Ti6Si2CF6 (P-31m)

Ti6Si2CF6 was derived from Ti2CF2 (P-3m1; itself a constructed crystal) by replacing 66.7% of the C by Si in an ordered pattern.

How was it computed?
The geometry is from r2SCAN+D3(BJ) (VASP, 520 eV cutoff) under symmetry constraints. Single-point runs followed with the hybrid HSE06+D3(BJ) (VASP). Values from rev-vdW-DF2 (VASP) follow a separate relaxation.

Computing times, on virtual CPUs of a shared Intel Xeon server
Method | k-points | One run
r2SCAN+D3(BJ) (VASP) | 7×7×4 | 3.6 min on 8 CPUs
rev-vdW-DF2 (VASP) | 7×7×4 | 6.9 min on 16 CPUs
rMS-RPBEl (VASP) | 7×7×4 | 6.2 min on 6 CPUs
HSE06+D3(BJ) (VASP) | 4×4×3 | 21 min on 16 CPUs
One run is the wall time to compute the 15-atom cell from scratch, at fixed geometry with those k-points, plus any analysis of its bands, orbitals and charges, which differs between methods.

A machine-learned potential finds that this structure, once disturbed, distorts and gains at least 138 meV per atom. The formation energy's elemental references include diamond-cubic C.

Where are the atoms?
data_Ti6Si2CF6
_symmetry_space_group_name_H-M 'P-31m'
_symmetry_Int_Tables_number 162
_cell_length_a 5.903
_cell_length_b 5.903
_cell_length_c 6.852
_cell_angle_alpha 90
_cell_angle_beta 90
_cell_angle_gamma 120
loop_
_atom_site_label
_atom_site_fract_x
_atom_site_fract_y
_atom_site_fract_z
Si1 0.3333 0.6667 0
C1 0 0 0
F1 0 0.294 0.6424
Ti1 0 0.2769 0.1849

Ti has 1 C at 2.07, 2 F at 2.06 and 2 Si at 2.50 Å.

What does the calculation predict?
Property | Method and value
Band gap (eV) | r2SCAN+D3(BJ) gives 0.47, HSE06+D3(BJ) gives 0.92, rev-vdW-DF2 gives 0.37
Formation energy (eV/atom) | r2SCAN+D3(BJ) gives −2.003, rev-vdW-DF2 gives −1.913
Volume per atom (Å³) | r2SCAN+D3(BJ) gives 13.79, rev-vdW-DF2 gives 14.30
Harmonic-mean electron mass (m_e) | r2SCAN+D3(BJ) gives 0.909

In r2SCAN+D3(BJ) the gap is direct in this ordered cell; the valence edge is mainly Ti d; the conduction edge is mainly Ti d.